Relaxed structures: I4/m Hf5Te4(110) on P6/mmm CoSn(20-21)

5 cells of Hf5Te4(110) on 3 of CoSn(20-21), with [1-15] along [1-10-2]; the film is strained by +4.1% and +0.7% in the plane and −1.4% along its normal. The learned potential PET-MAD placed the film on the substrate, for up to three pairs of terminations. DFT then relaxed up to 6 Å on each side of the interface, with the rest of the substrate held and the rest of the film rigid, and the same atoms of each slab alone.

The interface (54 Co, 50 Hf, 54 Sn and 40 Te atoms), relaxed in r2SCAN+rVV10:
198
Lattice="7.8464 9.4985 0 -7.8464 9.4985 0 0 0 38.4" pbc="T T F"
Sn -0.011 6.163 6.614
Sn -2.626 15.662 6.614
Sn 2.605 15.662 6.614
Co -5.233 8.693 7.082
Co -0.002 8.693 7.082
Co 5.229 8.693 7.082
Sn -2.621 8.83 7.067
Sn 2.61 8.83 7.067
Sn -5.234 11.304 7.116
Sn -0.003 11.304 7.116
Sn 5.228 11.304 7.116
Sn -0.005 18.329 7.067
Co -1.416 4.117 7.265
Co 1.403 4.119 7.265
Co -4.032 13.616 7.265
Co -1.212 13.617 7.265
Co 1.199 13.616 7.265
Co 4.019 13.617 7.265
Sn -0.003 2.543 8.627
Sn -2.619 12.041 8.627
Sn 2.612 12.041 8.627
Co -6.508 9.904 9.026
Co -3.961 9.904 9.026
Co -1.278 9.904 9.026
Co 1.27 9.904 9.026
Co 3.954 9.904 9.026
Co 6.501 9.904 9.026
Co -0.003 5.135 9.058
Sn -2.619 5.215 9.133
Sn 2.612 5.215 9.133
Co -2.618 14.634 9.058
Co 2.613 14.634 9.058
Sn -0.004 14.713 9.133
Sn -5.232 7.67 9.344
Sn -0.001 7.67 9.344
Sn 5.23 7.67 9.344
Sn -2.617 8.449 10.682
Sn 2.614 8.449 10.682
Sn -0.002 17.948 10.682
Co -0.003 1.5 11.002
Sn -5.233 11.009 11.005
Co -2.618 10.998 11.002
Sn -0.002 11.009 11.005
Co 2.613 10.998 11.002
Sn 5.229 11.009 11.005
Co -3.936 6.258 11.055
Co -1.298 6.257 11.053
Co 1.295 6.258 11.055
Co 3.933 6.257 11.053
Co -1.321 15.756 11.055
Co 1.317 15.755 11.053
Sn 0 4.039 11.344
Sn -2.615 13.537 11.344
Sn 2.616 13.537 11.344
Sn -2.614 4.795 12.706
Sn 2.608 4.813 12.719
Sn 0.007 14.299 12.693
Co -1.303 2.593 13.037
Co 1.305 2.611 13.013
Sn -5.24 7.288 13.008
Co -2.624 7.334 13.028
Sn -0.007 7.308 12.997
Sn 5.245 7.307 13.024
Co -3.95 12.097 12.98
Co -1.304 12.081 12.984
Co 1.297 12.085 12.997
Co 3.952 12.09 13.017
Co 2.641 7.339 13.059
Co -0.017 16.833 13.064
Sn -0.021 0.391 13.343
Sn -2.642 9.897 13.326
Sn 2.664 9.91 13.297
Sn -5.253 10.614 14.583
Sn 0.009 10.574 14.591
Sn 5.242 10.639 14.74
Co -3.966 8.372 14.939
Co -1.321 8.405 14.918
Co 1.313 8.421 14.886
Co 3.98 8.43 14.946
Sn -2.657 13.188 14.913
Co -0.003 13.175 14.948
Co -2.6 3.7 15.002
Co -6.515 8.353 14.97
Co 6.512 8.406 15.013
Sn 0.054 3.661 15.06
Co 2.628 3.756 15.05
Sn 2.593 12.975 15.071
Sn -2.677 6.213 15.415
Sn -0.002 15.697 15.446
Sn 2.72 6.269 15.492
Sn 0.026 7.03 16.556
Sn 2.597 9.65 16.703
Sn -5.24 6.937 16.81
Co -1.562 14.268 16.828
Co -1.155 4.825 16.898
Sn 5.239 7.119 16.871
Sn -2.67 9.334 16.943
Co -5.204 9.547 16.866
Sn 0.037 18.93 16.88
Co -0.092 9.518 16.981
Co 3.812 14.062 17.038
Sn -0.659 11.967 17.087
Co 1.224 13.926 17.121
Co 5.179 9.626 17.186
Sn -4.926 12.054 17.195
Co 1.42 4.953 17.309
Sn 5.622 12.142 17.337
Co 3.884 5.095 17.633
Hf 2.709 12.222 18.146
Hf 2.471 6.921 19.034
Te -0.117 5.335 19.25
Hf -5.266 9.256 19.261
Te 0.431 9.288 19.407
Hf 2.647 15.098 19.407
Te 0.33 13.302 19.522
Te 0.265 16.92 19.477
Te 0.339 1.729 19.588
Hf 2.43 3.806 19.617
Te 4.7 9.315 19.988
Te -3.1 7.45 20.131
Te -3.061 14.94 20.089
Te -3.177 11.218 20.21
Te 4.658 13.085 20.301
Hf -0.445 7.367 21.388
Hf -0.418 11.179 21.426
Hf -0.488 3.656 21.538
Hf 7.3 9.305 21.5
Hf -0.512 15.063 21.533
Hf 2.085 5.631 21.848
Hf 2.145 9.232 21.764
Hf -5.726 7.446 21.874
Hf -5.728 11.166 21.932
Hf 2.116 13.127 21.86
Hf 4.643 7.439 22.238
Hf -3.198 5.564 22.342
Hf 4.666 11.113 22.344
Hf -3.184 13.135 22.339
Hf -3.155 9.293 22.36
Te -0.514 5.552 23.648
Te -0.491 9.301 23.584
Te -0.511 13.093 23.618
Te -0.531 1.708 23.66
Te -0.531 16.933 23.677
Hf 1.648 3.618 24.244
Hf 1.648 7.418 24.244
Hf -6.198 9.317 24.244
Hf 1.648 11.217 24.244
Hf 1.648 15.016 24.244
Te 3.89 5.512 24.386
Te -3.957 7.412 24.386
Te 3.89 9.312 24.386
Te -3.957 11.211 24.386
Te 3.89 13.111 24.386
Te 0.287 3.618 26.809
Te 0.287 7.417 26.809
Te -7.559 9.317 26.809
Te 0.287 11.216 26.809
Te 0.287 15.016 26.809
Hf 2.526 5.516 26.95
Hf -5.321 7.416 26.95
Hf 2.526 9.316 26.95
Hf -5.321 11.215 26.95
Hf 2.526 13.115 26.95
Te -3.149 5.529 27.6
Te 4.698 7.429 27.6
Te -3.149 9.329 27.6
Te 4.698 11.229 27.6
Te -3.149 13.128 27.6
Hf -0.481 1.721 28.876
Hf -0.481 5.52 28.876
Hf -0.481 9.319 28.876
Hf -0.481 13.119 28.876
Hf -0.481 16.918 28.876
Hf 2.073 3.62 29.245
Hf 2.073 7.419 29.245
Hf -5.773 9.319 29.245
Hf 2.073 11.218 29.245
Hf 2.073 15.018 29.245
Hf -3.214 7.425 29.804
Hf 4.632 9.324 29.804
Hf -3.214 11.224 29.804
Hf 4.632 13.124 29.804
Hf -3.214 15.023 29.804
Te -0.601 3.624 31.109
Te -0.6 7.424 31.109
Te 7.246 9.323 31.109
Te -0.6 11.223 31.109
Te -0.601 15.023 31.109
Hf 1.58 5.524 31.372
Hf 1.58 9.323 31.372
Hf -6.267 11.223 31.372
Hf 1.58 13.123 31.372
Hf 1.58 16.922 31.372
Te -4.102 5.524 31.835
Te 3.745 7.423 31.835
Te -4.101 9.323 31.835
Te 3.745 11.223 31.835
Te -4.101 13.123 31.835

The strained slab of I4/m Hf5Te4(110) alone (50 Hf and 40 Te atoms), relaxed in r2SCAN+rVV10:
90
Lattice="7.8464 9.4985 0 -7.8464 9.4985 0 0 0 25.6" pbc="T T F"
Te 0.386 1.738 6.579
Te 0.385 5.538 6.579
Te 0.385 9.337 6.579
Te 0.385 13.137 6.579
Te 0.385 16.936 6.579
Hf 2.544 3.639 7.043
Hf 2.544 7.437 7.044
Hf -5.302 9.336 7.043
Hf 2.544 11.237 7.043
Hf 2.544 15.037 7.043
Te -3.132 7.437 7.306
Te 4.714 9.337 7.306
Te -3.133 11.236 7.306
Te 4.714 13.136 7.306
Te -3.132 15.036 7.306
Hf -0.529 3.638 8.608
Hf -0.529 7.438 8.608
Hf 7.318 9.338 8.608
Hf -0.529 11.237 8.608
Hf -0.529 15.037 8.608
Hf 2.101 5.539 9.159
Hf -5.746 7.438 9.159
Hf 2.101 9.338 9.159
Hf -5.746 11.238 9.159
Hf 2.1 13.137 9.159
Hf -3.149 5.537 9.528
Hf 4.697 7.437 9.528
Hf -3.149 9.337 9.528
Hf 4.697 11.236 9.528
Hf -3.149 13.136 9.528
Te -0.505 1.739 10.793
Te -0.505 5.539 10.793
Te -0.505 9.338 10.793
Te -0.505 13.137 10.793
Te -0.505 16.937 10.793
Hf 1.655 3.64 11.455
Hf 1.655 7.44 11.455
Hf -6.191 9.339 11.455
Hf 1.655 11.239 11.455
Hf 1.655 15.038 11.455
Te 3.897 5.534 11.596
Te -3.949 7.434 11.596
Te 3.897 9.334 11.596
Te -3.949 11.233 11.596
Te 3.897 13.133 11.596
Te 0.294 3.64 14.019
Te 0.294 7.439 14.019
Te -7.552 9.339 14.019
Te 0.294 11.238 14.019
Te 0.295 15.038 14.019
Hf 2.533 5.538 14.161
Hf -5.314 7.438 14.161
Hf 2.533 9.338 14.161
Hf -5.314 11.237 14.161
Hf 2.533 13.137 14.161
Te -3.142 5.552 14.81
Te 4.705 7.451 14.81
Te -3.142 9.351 14.81
Te 4.705 11.251 14.81
Te -3.142 13.15 14.81
Hf -0.474 1.743 16.086
Hf -0.474 5.542 16.086
Hf -0.474 9.342 16.086
Hf -0.474 13.141 16.086
Hf -0.474 16.94 16.086
Hf 2.08 3.642 16.455
Hf 2.08 7.441 16.455
Hf -5.766 9.341 16.455
Hf 2.08 11.241 16.455
Hf 2.08 15.04 16.455
Hf -3.207 7.447 17.014
Hf 4.639 9.346 17.014
Hf -3.207 11.246 17.014
Hf 4.639 13.146 17.014
Hf -3.207 15.046 17.014
Te -0.593 3.647 18.319
Te -0.593 7.446 18.319
Te 7.253 9.346 18.319
Te -0.593 11.245 18.319
Te -0.593 15.045 18.319
Hf 1.587 5.546 18.583
Hf 1.587 9.345 18.583
Hf -6.26 11.245 18.583
Hf 1.587 13.145 18.583
Hf 1.587 16.944 18.583
Te -4.094 5.546 19.046
Te 3.752 7.446 19.046
Te -4.094 9.345 19.046
Te 3.752 11.245 19.046
Te -4.094 13.145 19.046
